Relaxed structures: amorphous SiO2/HfO2 with an oxide layer of 75% B and 25% Na

Each slab has the added oxide between SiO2 below and HfO2 above. Learned potentials melted, quenched and relaxed it. DFT then relaxed only its middle, for up to 12 steps.

A slab (B6Hf24Na2O106Si24), relaxed in r2SCAN:
162
Lattice="10.5 0 0 0 10.5 0 0 0 28" pbc="T T F"
O 4.016 4.548 5.021
O 1.372 5.433 5.14
O 9.2 5.596 5.092
O 5.059 8.904 5.101
O 6.581 5.103 5.226
O 3.246 7.139 5.2
O 7.426 7.683 5.266
O 7.062 10.428 5.338
O 5.934 2.507 5.384
O 8.515 2.015 5.487
O 2.529 9.743 5.479
Si 2.9 5.617 5.608
O 0.161 3.307 5.66
Si 5.436 4.038 5.692
Si 7.759 6.128 5.675
O 0.315 0.647 5.79
Si 0.003 4.905 5.813
Si 3.629 8.592 5.772
Si 6.535 8.962 5.767
Si 7.073 1.446 5.918
Si 9.963 1.967 6.19
Si 1.467 10.311 6.563
O 2.956 5.472 7.233
O 5.168 4.098 7.307
O 7.894 6.068 7.286
O 0.84 8.974 7.282
O 10.377 5.223 7.412
O 3.792 8.636 7.408
O 6.391 8.9 7.406
O 7.075 1.338 7.536
O 2.117 0.875 7.637
O 9.82 1.981 7.81
O 5.305 6.587 7.766
Si 4.356 5.309 8.031
O 4.625 1.343 8.116
Si 5.158 8.145 8.149
Si 9.157 5.873 8.265
Si 6.072 1.83 8.685
O 9.63 7.364 8.697
Si 0.008 8.708 8.65
Si 3.198 1.108 8.846
O 9.626 10.045 8.772
O 6.668 3.322 8.996
Si 9.775 1.1 9.183
O 8.748 4.927 9.521
O 4.004 5.287 9.607
O 5.145 8.274 9.753
O 3.084 10.277 9.756
O 3.214 2.362 9.897
O 0.993 8.63 9.917
O 0.549 1.498 10.124
Si 7.432 4.195 10.117
O 6.128 1.182 10.162
O 8.589 1.232 10.24
O 6.407 5.346 10.575
Si 2.09 9.449 10.739
Si 4.862 5.22 10.974
Si 7.354 1.612 11.175
Si 4.608 8.274 11.271
O 7.591 3.213 11.396
O 3.028 8.349 11.436
Si 3.475 2.533 11.513
Si 0.858 1.382 11.741
O 4.281 3.946 11.759
O 4.794 6.673 11.875
O 1.478 10.389 11.882
O 4.321 1.312 12.134
O 1.974 2.508 12.136
O 5.402 9.35 12.131
O 6.946 0.874 12.544
O 10.075 1.527 12.682
Si 5.408 0.347 12.857
B 5.404 6.619 13.321
O 6.411 5.821 13.427
B 9.772 1.086 13.983
O 4.812 7.49 14.132
O 5.157 0.166 14.417
O 6.303 3.374 14.448
O 9.364 4.407 14.425
O 2.64 5.579 14.385
O 9.836 10.303 14.36
O 4.012 2.711 14.701
O 2.145 0.499 14.946
O 9.444 2.073 14.871
B 10.019 3.332 14.856
Hf 7.536 4.924 14.96
O 1.548 8.057 14.961
Na 6.512 8.806 15.002
B 5.353 2.792 15.159
Hf 3.252 7.243 15.391
O 0.772 3.373 15.464
Hf 2.721 4.028 15.5
O 7.926 6.803 15.615
Hf 0.802 9.7 15.606
Hf 3.797 0.667 15.957
O 3.787 9.07 16.34
O 5.465 2.187 16.403
O 4.047 5.43 16.515
O 7.242 4.279 16.779
O 9.928 8.793 17.04
O 2.709 2.281 17.052
O 6.757 8.762 17.198
Hf 8.329 7.595 17.334
B 3.006 5.687 17.4
O 2.042 4.753 17.467
O 1.627 10.191 17.488
Hf 0.598 2.828 17.595
O 2.786 7.021 17.652
O 9.936 4.378 17.812
O 10.075 1.221 17.973
Hf 6.59 2.953 18.083
O 4.205 0.354 18.155
O 7.104 1.108 18.308
Hf 3.137 8.959 18.344
B 8.823 4.735 18.529
O 8.554 6.079 18.61
Hf 10.319 9.918 18.743
Hf 6.527 9.847 18.82
Hf 3.331 1.969 18.958
Na 0.614 6.139 19.131
O 4.858 3.153 19.17
O 8.162 3.706 19.198
O 8.433 9.017 19.216
O 1.522 2.794 19.335
O 4.881 8.698 19.326
O 1.335 8.65 19.36
O 3.151 4.83 20.946
O 6.652 4.831 20.945
O 10.151 4.83 20.944
O 3.149 10.082 20.957
O 6.652 10.081 20.955
O 10.149 10.082 20.96
O 3.151 2.301 21.144
O 6.648 2.303 21.145
O 10.149 2.303 21.146
O 3.151 7.556 21.149
O 6.649 7.555 21.149
O 10.15 7.555 21.15
Hf 1.4 3.416 21.427
Hf 4.9 3.416 21.429
Hf 8.399 3.417 21.427
Hf 1.4 8.67 21.442
Hf 4.901 8.668 21.439
Hf 8.4 8.669 21.441
Hf 3.15 0.833 22.539
Hf 6.649 0.831 22.538
Hf 10.148 0.835 22.541
Hf 3.15 6.078 22.532
Hf 6.649 6.078 22.532
Hf 10.149 6.077 22.532
O 1.399 4.782 22.902
O 4.901 4.782 22.902
O 8.402 4.783 22.902
O 1.401 10.036 22.917
O 4.904 10.034 22.913
O 8.398 10.036 22.916
O 1.4 1.978 22.956
O 4.898 1.976 22.96
O 8.398 1.978 22.957
O 1.4 7.222 22.961
O 4.898 7.222 22.961
O 8.398 7.223 22.96

A slab (B6Hf24Na2O106Si24), relaxed in r2SCAN:
162
Lattice="10.5 0 0 0 10.5 0 0 0 29" pbc="T T F"
O 4.233 2.712 5.446
O 6.726 3.791 5.377
O 1.91 1.123 5.836
O 9.252 4.657 5.873
O 4.84 5.424 6.04
Si 5.255 3.833 6.062
O 0.233 6.815 6.19
O 0.331 9.541 6.212
Si 3.357 1.663 6.363
Si 7.985 3.82 6.404
O 4.16 0.255 6.59
O 8.288 2.269 6.723
O 8.543 8.26 6.665
Si 10.364 5.351 6.828
Si 10.164 8.204 6.825
Si 1.011 0.326 6.937
O 1.026 4.237 6.971
O 6.202 9.382 7.064
O 4.175 7.852 7.196
Si 4.406 6.244 7.406
Si 4.647 9.438 7.444
O 10.489 1.35 7.643
O 2.946 2.609 7.644
O 5.408 3.419 7.658
Si 7.622 9.087 7.718
O 7.623 4.59 7.795
O 3.037 5.492 7.797
Si 8.918 1.454 7.961
Si 2.288 4.052 7.972
O 8.337 10.475 8.055
O 1.908 10.267 8.162
O 9.9 5.67 8.36
O 10.433 8.205 8.439
Si 6.268 4.406 8.648
O 5.475 5.844 8.615
O 4.267 9.809 8.985
O 7.386 8.302 9.103
O 8.599 2.178 9.359
Si 10.288 6.881 9.366
O 1.838 3.894 9.49
Si 2.755 10.095 9.518
O 6.55 3.727 10.066
O 1.132 6.378 10.145
O 2.611 0.942 10.416
O 9.169 7.151 10.52
O 2.324 8.845 10.473
Si 7.845 2.886 10.611
Si 7.826 8.079 10.644
Si 1.567 4.911 10.685
O 8.159 9.529 11.29
O 7.405 1.637 11.501
O 0.364 4.271 11.535
O 8.566 3.948 11.596
O 2.876 4.864 11.649
O 6.707 7.337 11.565
Si 2.152 0.984 11.972
Si 2.721 8.591 12.049
O 0.531 0.961 12.133
B 9.653 4.616 12.081
O 4.197 7.919 12.136
Si 7.694 0.25 12.25
O 2.793 10.125 12.641
O 2.568 2.371 12.684
Si 5.595 7.392 12.761
O 1.677 7.606 12.82
O 6.251 10.466 12.895
Si 2.9 3.932 12.995
O 9.625 5.547 13.074
O 8.816 0.44 13.398
Si 10.349 0.909 13.614
O 5.41 6.016 13.562
O 4.347 3.739 13.667
B 5.773 9.727 13.921
Hf 0.72 6.318 13.973
O 6.027 8.392 13.97
O 1.946 4.707 14.077
O 10.47 2.392 14.336
O 0.744 10.374 14.461
Si 5.234 4.759 14.553
O 6.702 4.128 14.81
O 4.985 10.277 14.878
O 6.199 1.794 15.011
B 7.061 2.843 15.071
B 9.619 3.088 15.189
B 5.09 1.072 15.322
O 8.361 2.578 15.324
O 0.277 7.542 15.419
Na 2.165 2.893 15.792
O 10.085 4.144 15.916
O 4.524 4.922 16.004
Hf 0.473 9.409 16.129
O 4.139 1.499 16.202
O 9.643 0.352 16.504
O 2.03 9.789 17.267
Na 4.628 7.91 17.71
O 0.873 2.571 17.846
O 1.171 5.915 17.757
O 6.087 2.674 17.904
Hf 5.016 4.543 17.924
Hf 10.282 4.526 17.912
O 6.192 6.169 17.853
O 5.674 9.954 17.931
Hf 4.625 1.183 18.124
Hf 9.847 1.147 18.241
O 3.596 3.01 18.449
O 10.302 9.405 18.424
O 8.92 2.96 18.539
O 8.917 5.633 18.748
O 3.742 5.47 19.087
O 8.236 0.675 19.338
O 2.934 8.053 19.34
B 9.797 8.436 19.254
Hf 1.846 9.632 19.264
O 3.103 0.716 19.398
O 8.456 8.226 19.362
Hf 1.992 2.558 19.508
Hf 7.242 2.571 19.518
Hf 2.056 6.259 19.462
Hf 7.248 6.319 19.466
Hf 6.846 9.682 19.483
O 0.615 0.954 19.932
O 0.901 4.353 19.902
O 6.287 4.425 19.884
O 5.822 1.02 19.998
O 0.328 7.846 19.982
O 5.968 7.934 20.013
O 1.841 2.683 21.63
O 7.091 2.686 21.63
O 1.838 6.173 21.631
O 7.09 6.176 21.631
O 1.837 9.674 21.628
O 7.087 9.679 21.626
O 4.563 2.676 21.83
O 9.812 2.677 21.824
O 4.561 6.174 21.831
O 9.811 6.176 21.828
O 4.559 9.672 21.824
O 9.81 9.677 21.818
Hf 0.424 0.927 22.11
Hf 5.672 0.924 22.112
Hf 0.427 4.427 22.114
Hf 5.678 4.426 22.118
Hf 0.424 7.926 22.111
Hf 5.673 7.924 22.114
Hf 3.089 2.673 23.217
Hf 8.339 2.675 23.214
Hf 3.087 6.171 23.219
Hf 8.339 6.176 23.217
Hf 3.086 9.67 23.215
Hf 8.338 9.676 23.21
O 1.79 0.927 23.584
O 4.231 0.918 23.637
O 7.042 0.929 23.583
O 9.483 0.924 23.635
O 1.794 4.426 23.592
O 4.237 4.422 23.643
O 7.045 4.429 23.593
O 9.486 4.424 23.637
O 1.79 7.923 23.587
O 4.232 7.923 23.642
O 7.042 7.93 23.585
O 9.483 7.929 23.636

A slab (B6Hf24Na2O106Si24), relaxed in r2SCAN:
162
Lattice="10.5 0 0 0 10.5 0 0 0 29" pbc="T T F"
O 2.177 1.953 5.208
O 4.917 3.121 5.47
O 10.025 1.533 5.626
O 7.594 2.522 5.722
O 1.139 9.95 5.728
O 7.888 10.375 5.855
Si 1.027 1.058 5.986
Si 3.613 2.255 5.981
O 4.228 0.771 6.154
Si 8.544 1.323 6.27
Si 6.32 3.353 6.307
O 6.665 4.953 6.314
O 7.317 7.693 6.252
O 0.892 7.412 6.466
O 9.104 5.886 6.587
O 3.289 8.769 6.606
O 0.946 4.78 6.808
Si 1.653 8.799 6.775
Si 7.544 6.204 6.894
Si 7.343 9.203 6.855
Si 0.102 6.146 7.116
Si 4.272 9.977 7.124
O 5.803 9.532 7.246
O 3.107 3.1 7.281
O 1.308 1.248 7.591
O 6.145 2.661 7.785
Si 2.081 4.221 7.816
O 8.712 1.345 7.915
O 8.376 9.32 8.135
O 3.034 5.487 8.171
O 1.35 9.315 8.316
O 3.615 0.023 8.509
O 7.179 6.339 8.473
Si 2.012 0.276 8.703
O 10.498 6.438 8.696
Si 8.544 0.18 9.039
O 5.242 4.654 9.117
Si 5.688 3.13 9.247
O 1.598 3.714 9.28
Si 4.069 5.731 9.346
O 4.815 7.166 9.322
Si 6.386 6.976 9.722
O 9.881 0.123 9.905
O 4.47 2.299 9.916
O 7.384 0.239 10.197
O 1.762 0.817 10.198
O 6.969 3.019 10.237
O 7.144 8.279 10.217
Si 10.272 6.247 10.324
O 8.802 5.635 10.63
Si 2.046 4.329 10.732
O 3.262 5.418 10.697
O 10.382 7.681 11.049
Si 0.394 0.615 11.055
O 0.754 5.209 11.135
O 6.337 6.098 11.091
Si 7.281 9.484 11.265
Si 4.002 2.217 11.473
O 2.669 3.134 11.653
O 10.437 1.953 11.829
Si 6.94 2.858 11.838
Si 7.715 5.729 11.827
O 3.884 0.691 11.959
O 8.571 9.222 12.235
O 5.949 9.562 12.168
O 0.571 9.95 12.155
O 5.37 2.736 12.3
Si 10.124 8.629 12.345
O 8.109 1.873 12.353
O 7.383 4.265 12.509
B 9.405 2.394 12.642
Si 4.851 10.408 13.014
O 8.21 6.41 13.172
O 9.613 3.285 13.611
O 0.076 7.97 13.737
O 3.712 9.445 13.796
O 5.607 0.805 14.081
O 3.191 2.169 14.273
O 4.846 4.702 14.329
B 4.022 8.219 14.441
Hf 8.334 4.791 14.476
O 3.135 7.243 14.657
Hf 5.057 2.789 14.859
O 5.353 8.212 14.893
O 7.17 2.949 15.087
Na 7.26 10.105 15.083
O 10.057 5.639 15.213
Hf 2.7 0.658 15.34
Na 0.735 3.439 15.251
Hf 0.918 7.17 15.353
O 1.504 9.388 15.722
B 8.111 2.531 16.037
O 2.016 5.286 15.968
Hf 4.096 5.41 15.985
O 7.559 5.673 16.078
B 5.793 7.893 16.166
O 4.295 0.728 16.445
O 1.359 1.575 16.407
O 9.004 3.519 16.373
O 8.173 1.247 16.52
O 4.549 3.607 16.584
O 6.766 8.569 16.809
O 5.134 6.947 16.926
B 2.024 9.04 16.936
O 2.267 7.71 17.042
O 10.089 7.394 17.075
Hf 9.172 5.489 17.203
B 1.757 5.149 17.377
O 0.533 4.798 17.767
O 2.378 9.844 17.985
O 2.873 5.471 18.119
Hf 1.12 1.078 18.318
Hf 4.596 0.639 18.437
O 10.244 9.998 18.445
Hf 8.374 0.646 18.478
O 6.43 1.47 18.623
O 2.99 1.891 18.725
O 9.881 2.074 18.663
Hf 6.397 7.839 18.794
Hf 3.132 7.402 18.889
O 4.796 9.1 18.873
O 8.355 6.475 18.987
Hf 9.869 8.076 19
O 7.954 9.156 19.117
O 4.879 6.474 19.351
O 1.176 7.07 19.392
O 8.215 3.855 20.116
O 1.24 3.833 20.221
O 4.768 3.791 20.187
O 1.174 1.302 20.424
O 4.712 1.284 20.439
O 8.25 1.318 20.43
Hf 3.004 2.846 20.617
Hf 6.477 2.8 20.593
Hf 9.984 2.857 20.631
O 2.976 7.274 21.007
O 6.478 7.274 21.001
O 9.99 7.27 21.006
Hf 1.248 5.737 21.205
Hf 4.748 5.74 21.204
Hf 8.252 5.738 21.203
O 9.996 4.747 21.711
O 2.997 4.751 21.702
O 6.498 4.754 21.701
O 2.981 9.845 21.683
O 6.486 9.846 21.672
O 9.981 9.841 21.686
Hf 1.226 0.443 22.231
Hf 4.728 0.446 22.221
Hf 8.229 0.445 22.232
O 2.986 1.781 22.386
O 6.485 1.781 22.388
O 9.988 1.777 22.404
Hf 2.983 8.177 22.812
Hf 6.484 8.182 22.807
Hf 9.987 8.173 22.814
O 4.737 6.926 22.945
O 8.238 6.928 22.942
O 1.238 6.922 22.951
O 1.233 9.363 23.532
O 4.739 9.368 23.524
O 8.227 9.366 23.532

A slab (B6Hf24Na2O106Si24), relaxed in r2SCAN:
162
Lattice="10.5 0 0 0 10.5 0 0 0 28" pbc="T T F"
O 7.251 0.693 5.04
O 4.544 0.043 5.123
O 0.292 7.362 5.071
O 1.915 9.595 5.195
O 9.718 9.804 5.156
O 3.735 7.748 5.265
O 5.562 2.706 5.513
O 0.119 4.393 5.488
Si 0.486 8.895 5.64
Si 3.477 9.357 5.646
Si 5.759 1.071 5.677
Si 8.717 0.44 5.772
O 9.642 1.796 5.77
O 4.323 5.068 5.77
Si 0.344 5.976 5.967
Si 3.5 6.407 6.227
Si 5.507 4.121 6.385
O 1.92 6.02 6.445
Si 10.071 3.192 6.482
O 6.832 5.11 6.517
O 9.479 6.137 6.897
O 8.721 3.647 7.247
O 8.28 10.356 7.243
O 5.866 0.78 7.273
O 0.529 8.757 7.274
O 3.595 9.379 7.274
Si 8.234 5.179 7.384
O 0.654 3.058 7.699
O 4.152 6.838 7.654
O 6.113 8.684 7.66
O 5.189 3.599 7.893
Si 6.819 10.139 7.926
Si 4.563 8.34 8.078
O 0.574 0.648 8.27
Si 0.458 9.596 8.646
O 7.423 5.31 8.812
Si 0.713 2.08 8.961
Si 6.122 4.285 9.132
O 6.967 10.445 9.493
O 9.909 8.778 9.628
O 4.441 8.353 9.709
O 1.678 9.357 9.739
O 2.084 2.253 9.816
O 6.863 3.066 9.897
O 9.981 2.277 9.991
O 5.072 5.006 10.13
O 1.661 4.756 10.43
Si 0.68 8.437 10.659
O 1.317 6.998 10.851
Si 2.077 3.325 11.044
B 2.148 5.913 10.976
Si 6.79 10.481 11.092
Si 4.459 8.64 11.317
Si 7.094 2.984 11.503
O 5.288 10.036 11.465
Si 9.92 2.354 11.618
O 3.353 5.942 11.612
Si 4.575 4.703 11.685
O 7.967 9.529 11.699
O 6.912 1.411 11.82
O 3.53 3.381 11.765
O 8.645 3.297 11.957
O 3.024 8.869 12.018
O 0.917 2.844 12.095
O 0.122 8.894 12.131
O 9.762 0.878 12.243
O 6.004 3.956 12.179
O 5.348 7.608 12.257
Si 9.318 9.862 12.543
Na 3.208 0.996 12.88
O 4.798 5.448 13.636
O 1.092 6.368 13.553
Hf 1.956 8.127 13.598
Si 5.067 7.107 13.789
O 8.976 9.583 14.07
O 1.508 9.983 14.278
B 0.267 5.728 14.428
O 3.676 7.613 14.393
O 2.867 4.112 14.743
O 0.47 4.367 14.696
O 5.639 10.238 14.747
O 6.267 7.404 14.831
O 3.643 1.131 15.024
O 5.588 3.409 14.973
Si 4.408 4.51 14.991
O 9.804 6.418 15.072
B 1.593 3.791 15.224
Hf 7.366 9.307 15.168
B 4.594 0.263 15.442
B 1.443 9.682 15.604
O 1.588 8.324 15.898
O 1.465 2.878 16.228
B 5.952 2.906 16.232
Na 9.531 1.727 16.433
O 4.507 5.355 16.412
O 1.281 0.113 16.61
O 7.891 0.053 16.564
O 7.202 2.928 16.681
O 7.937 8.029 16.656
O 4.393 10.473 16.801
Hf 2.948 1.593 17.05
O 4.785 2.637 17.001
O 1.048 5.739 17.002
Hf 9.601 6.643 17.047
O 7.915 5.506 17.051
Hf 6.288 6.82 17.133
O 4.53 7.849 17.089
Hf 2.753 6.939 17.247
O 9.986 8.369 18.067
O 9.774 3.145 18.188
Hf 7.997 9.661 18.346
O 2.707 3.123 18.448
Hf 7.906 3.957 18.407
Hf 0.92 4.23 18.398
Hf 4.599 4.09 18.535
O 2.526 8.388 18.532
Hf 4.683 9.403 18.487
Hf 0.923 9.688 18.481
O 6.428 8.26 18.585
O 2.735 0.459 18.803
O 2.913 5.675 18.821
O 6.006 5.654 18.765
O 6.251 0.205 18.891
O 9.725 0.311 18.871
O 9.788 5.627 18.874
O 6.225 3.155 19.093
O 0.991 4.49 20.523
O 4.491 4.489 20.521
O 7.988 4.491 20.524
O 0.993 9.741 20.52
O 4.489 9.738 20.522
O 7.988 9.74 20.519
O 0.991 1.767 20.716
O 4.49 1.764 20.716
O 7.989 1.767 20.715
O 0.989 7.016 20.714
O 4.49 7.013 20.716
O 7.989 7.015 20.715
Hf 2.739 0.65 21.007
Hf 6.239 0.65 21.006
Hf 9.74 0.653 21.003
Hf 2.739 5.899 21.004
Hf 6.239 5.899 21.007
Hf 9.739 5.901 21.007
Hf 0.991 3.236 22.107
Hf 4.491 3.235 22.105
Hf 7.99 3.235 22.106
Hf 0.991 8.486 22.103
Hf 4.49 8.483 22.105
Hf 7.99 8.486 22.102
O 2.74 2.086 22.533
O 6.241 2.086 22.532
O 9.74 2.088 22.531
O 2.741 4.527 22.477
O 6.237 4.526 22.479
O 9.74 4.529 22.479
O 2.739 7.335 22.529
O 6.24 7.336 22.531
O 9.74 7.339 22.53
O 2.739 9.777 22.479
O 6.24 9.777 22.478
O 9.739 9.779 22.472

A slab (B6Hf24Na2O106Si24), relaxed in r2SCAN:
162
Lattice="10.5 0 0 0 10.5 0 0 0 29" pbc="T T F"
O 6.674 5.241 5.472
O 9.338 4.465 5.612
O 5.724 2.921 5.716
O 8.583 6.984 5.701
O 5.652 0.36 5.845
O 3.814 4.537 5.927
O 0.122 8.522 5.943
O 7.84 9.416 5.939
O 0.932 2.723 5.988
Si 8.158 5.497 6.101
O 5.369 8.294 6.092
O 1.144 0.239 6.186
Si 5.435 4.437 6.17
O 3.397 1.702 6.279
O 3.029 6.829 6.308
Si 9.041 8.372 6.357
Si 5.002 1.686 6.462
Si 6.322 9.556 6.505
Si 0.051 3.935 6.566
Si 1.845 1.586 6.689
O 1.177 5.092 6.788
O 2.973 9.179 6.833
Si 1.333 9.261 6.79
Si 2.759 5.348 6.889
Si 4.019 7.942 6.924
O 5.596 4.886 7.733
O 8.157 5.403 7.729
O 5.412 1.902 8.007
O 9.838 3.473 7.961
O 8.956 8.503 7.979
O 6.14 9.698 8.123
O 1.737 1.59 8.308
O 0.969 8.95 8.347
O 4.577 7.365 8.36
O 3.217 5.222 8.472
Si 8.679 4.283 8.779
Si 4.744 5.787 8.786
O 9.903 0.354 9.041
Si 9.995 9.21 8.992
O 7.448 3.324 9.237
Si 0.738 1.207 9.563
Si 4.938 1.79 9.551
Si 5.998 10.115 9.637
O 4.5 0.216 9.837
O 6.64 1.19 9.935
O 9.332 5.081 10.015
B 7.535 2.267 10.105
O 0.198 2.536 10.319
O 5.356 5.739 10.272
O 9.718 8.539 10.394
O 4.573 2.919 10.513
O 6.664 9.097 10.625
O 1.39 0.309 10.77
O 8.261 2.208 11.22
Si 9.132 5.31 11.614
Si 9.802 2.535 11.679
O 7.532 5.406 11.802
Si 5.968 5.84 11.783
Si 9.701 8.23 11.97
O 9.923 6.629 12.133
Si 6.708 8.716 12.218
O 9.775 4.003 12.335
O 5.873 7.357 12.321
Si 0.944 0.18 12.362
O 10.248 1.296 12.594
Na 5.362 2.537 12.618
O 8.266 8.59 12.598
O 0.355 9.155 12.622
O 5.168 4.956 12.857
O 6.001 9.869 13.046
O 2.057 0.471 13.43
O 1.606 4.035 14.211
Si 5.041 4.954 14.526
Si 5.534 10.087 14.607
O 5.708 1.212 14.694
Na 1.609 7.158 14.715
O 5.084 3.367 14.783
O 3.51 5.423 14.869
O 4.015 9.713 14.863
O 8.653 3.557 15.06
B 2.415 4.572 15.131
O 6.301 5.594 15.241
B 4.857 2.125 15.255
Hf 2.361 0.245 15.412
O 10.268 5.793 15.458
Hf 0.06 3.563 15.587
O 6.498 9.247 15.578
O 3.766 1.812 15.977
O 1.524 9.057 15.963
O 1.118 1.8 16.148
O 1.976 4.425 16.444
Hf 7.778 4.734 16.422
B 10.082 6.402 16.637
B 6.079 9.181 16.919
O 8.838 6.524 17.258
O 9.601 3.995 17.352
O 0.637 6.847 17.455
O 5.622 8.07 17.464
O 2.906 0.06 17.615
O 6.714 3.692 17.627
O 6.091 10.414 17.59
Hf 2.561 2.222 17.798
O 3.191 7.041 17.818
Hf 2.032 8.668 17.865
O 3.834 3.77 18.044
O 9.161 0.025 18.119
Hf 2.233 5.29 18.365
O 1.18 3.214 18.738
O 0.333 8.911 18.942
B 9.615 9.544 18.887
Hf 4.483 0.089 19.245
Hf 7.404 0.287 19.201
Hf 5.45 3.798 19.216
Hf 4.911 7.314 19.244
Hf 9.788 3.621 19.318
O 5.985 5.693 19.264
Hf 9.758 6.881 19.25
O 5.918 1.665 19.438
O 3.256 1.689 19.645
O 0.648 5.523 19.586
O 3.293 8.908 19.636
O 8.574 2.038 19.739
O 8.63 5.324 19.743
O 8.632 8.868 19.663
O 3.482 5.568 19.833
O 5.953 9.233 19.787
O 4.588 0.183 21.387
O 9.84 0.192 21.391
O 4.582 3.686 21.382
O 9.833 3.7 21.388
O 4.59 7.182 21.39
O 9.841 7.206 21.399
O 2.059 0.19 21.584
O 7.309 0.19 21.587
O 2.053 3.689 21.575
O 7.305 3.696 21.582
O 2.059 7.192 21.587
O 7.311 7.195 21.594
Hf 3.169 1.94 21.864
Hf 8.419 1.945 21.868
Hf 3.173 5.439 21.865
Hf 8.423 5.445 21.878
Hf 3.175 8.94 21.87
Hf 8.427 8.945 21.882
Hf 0.586 0.194 22.976
Hf 5.835 0.188 22.975
Hf 0.585 3.693 22.971
Hf 5.831 3.689 22.97
Hf 0.591 7.195 22.982
Hf 5.836 7.187 22.978
O 4.534 1.94 23.341
O 9.785 1.952 23.342
O 4.538 5.432 23.344
O 4.539 8.936 23.348
O 1.729 1.944 23.394
O 6.976 1.941 23.393
O 1.735 5.439 23.393
O 6.981 5.438 23.403
O 9.792 5.449 23.352
O 1.734 8.945 23.399
O 6.981 8.941 23.405
O 9.791 8.953 23.363

A slab (B6Hf24Na2O106Si24), relaxed in r2SCAN:
162
Lattice="10.5 0 0 0 10.5 0 0 0 28" pbc="T T F"
O 9.456 5.36 5.045
O 4.896 7.964 5.04
O 6.75 5.894 5.066
O 4.37 0.25 5.341
O 0.571 7.324 5.341
O 1.628 4.806 5.427
O 2.514 9.02 5.442
O 4.18 5.397 5.499
Si 5.356 6.507 5.659
O 6.089 2.103 5.807
O 3.513 2.834 5.786
Si 0.357 5.767 5.78
Si 4.083 9.208 5.765
O 0.042 10.028 5.795
Si 8.049 5.33 5.871
Si 1.043 8.726 6.001
Si 3.06 4.377 6.099
Si 4.574 1.642 6.159
O 7.927 3.803 6.38
O 8.487 1.21 6.577
Si 7.349 2.369 6.788
Si 9.803 0.37 6.999
O 8.207 6.273 7.192
O 5.62 6.753 7.242
O 4.476 9.098 7.346
O 0.142 5.611 7.401
O 1.114 8.47 7.594
O 0.369 1.413 7.703
O 2.906 4.525 7.723
O 4.504 1.344 7.764
O 9.441 9.755 8.128
Si 4.758 7.742 8.18
O 6.78 2.412 8.324
Si 9.351 6.058 8.306
O 3.315 7.041 8.346
Si 0.017 8.71 8.751
Si 2.808 5.593 8.934
Si 5.589 1.565 9.021
O 9.61 7.423 9.096
Si 0.83 1.668 9.249
O 9.266 4.865 9.371
O 5.426 8.193 9.543
O 2.201 0.804 9.595
O 0.853 3.214 9.607
O 6.116 0.159 9.698
O 1.375 5.643 9.761
O 3.918 5.05 9.955
Si 0.184 4.579 10.132
O 0.844 9.008 10.108
O 5.322 2.55 10.277
O 0.035 0.922 10.522
Si 5.754 9.354 10.604
Si 1.345 10.412 10.711
O 5.657 6.401 11.285
Si 4.361 5.47 11.437
O 6.88 8.672 11.63
O 4.529 9.769 11.566
Si 5.975 3.065 11.688
O 10.142 4.486 11.674
O 7.479 3.768 11.75
O 8.176 6.299 12.035
O 3.073 6.207 12.07
O 2.073 10.243 12.126
O 4.85 4.139 12.215
Si 6.771 7.097 12.222
Si 8.631 4.77 12.395
O 5.963 1.824 12.694
Si 3.513 9.825 12.821
Na 7.808 10.228 13.242
Na 0.922 3.7 13.425
Si 2.678 6.913 13.492
O 3.41 8.37 13.506
O 10.051 10.065 13.623
O 6.196 6.967 13.714
O 1.099 7.171 13.704
B 0.3 0.521 13.927
O 3.891 0.406 13.966
O 8.966 4.592 13.967
O 1.003 1.546 14.216
Hf 5.399 2.134 14.597
O 3.247 5.861 14.563
O 8.654 7.926 14.606
O 3.383 2.916 14.76
O 7.184 1.19 14.937
O 5.972 3.987 14.88
Hf 0.125 8.114 15.164
Hf 6.05 5.86 15.359
O 1.487 9.794 15.423
Hf 2.674 1.066 15.604
O 0.921 4.415 15.588
B 8.199 8.567 15.716
Hf 2.846 4.423 15.917
B 7.867 1.559 16.032
Hf 9.473 4.705 16.006
O 8.438 2.803 16.239
O 6.894 8.45 16.179
O 9.188 9.328 16.334
O 7.696 5.819 16.449
O 4.639 1.409 16.464
O 10.33 6.606 16.534
B 2.203 9.21 16.496
O 1.95 7.892 16.605
O 4.555 5.697 16.666
O 1.926 2.34 16.952
O 2.992 10.095 17.132
O 7.841 0.836 17.202
B 6.657 8.818 17.532
O 5.46 9.288 17.892
O 3.196 3.923 18.017
O 9.155 4.319 18.046
B 2.663 2.641 18.069
Hf 4.669 0.499 18.37
Hf 7.927 2.658 18.393
Hf 0.93 7.286 18.36
O 7.708 8.684 18.385
O 0.352 9.147 18.387
Hf 9.127 10.073 18.371
O 6.507 4.241 18.531
Hf 7.895 5.872 18.567
Hf 4.585 5.424 18.669
O 9.475 1.503 19.037
O 6.205 1.564 19.034
O 3.01 1.696 18.973
O 2.815 6.62 18.98
O 6.092 6.712 19.03
O 9.659 6.75 19.102
O 0.991 0.17 20.699
O 4.501 0.17 20.701
O 7.992 0.168 20.704
O 0.991 5.42 20.7
O 4.498 5.421 20.702
O 7.992 5.417 20.703
O 0.99 2.693 20.892
O 4.493 2.695 20.894
O 7.99 2.693 20.9
O 0.993 7.944 20.892
O 4.495 7.945 20.895
O 7.993 7.943 20.897
Hf 2.743 1.581 21.183
Hf 6.242 1.577 21.189
Hf 9.74 1.578 21.186
Hf 2.743 6.83 21.183
Hf 6.244 6.828 21.187
Hf 9.742 6.829 21.185
Hf 0.992 4.164 22.281
Hf 4.493 4.164 22.284
Hf 7.991 4.164 22.287
Hf 0.994 9.414 22.282
Hf 4.496 9.414 22.284
Hf 7.995 9.413 22.286
O 2.744 0.207 22.652
O 6.243 0.204 22.662
O 9.743 0.206 22.659
O 2.741 3.017 22.707
O 6.239 3.014 22.714
O 9.743 3.016 22.711
O 2.741 5.457 22.653
O 6.242 5.454 22.66
O 9.741 5.456 22.658
O 2.744 8.267 22.709
O 6.244 8.263 22.713
O 9.746 8.266 22.709
